Relaxed structures: Fm-3m Al(111) on P6422 TaSi2(0001)

3 cells of Al(111) on 1 of TaSi2(0001), with [11-2] along [11-20]; the film is strained by −2.1% and −2.1% in the plane and +1.9% along its normal. The learned potential PET-MAD placed the film on the substrate, for up to three pairs of terminations. DFT then relaxed up to 6 Å on each side of the interface, with the rest of the substrate held and the rest of the film rigid, and the same atoms of each slab alone.

The strained slab of Fm-3m Al(111) alone (Al18), relaxed in r2SCAN+rVV10:
18
Lattice="4.7672 0 0 -2.3836 4.1285 0 0 0 25.6" pbc="T T F"
Al 2.792 0.72 6.941
Al 0.409 2.096 6.941
Al -1.975 3.472 6.942
Al -0.38 0.719 9.293
Al 2.004 2.095 9.292
Al -0.379 3.471 9.293
Al 1.207 0.72 11.629
Al -1.177 2.096 11.629
Al 1.207 3.473 11.629
Al 2.796 0.72 13.969
Al 0.412 2.096 13.969
Al -1.971 3.473 13.969
Al -0.377 0.715 16.303
Al 2.006 2.091 16.303
Al -0.377 3.467 16.303
Al 1.212 0.711 18.659
Al -1.171 2.087 18.659
Al 1.212 3.463 18.659
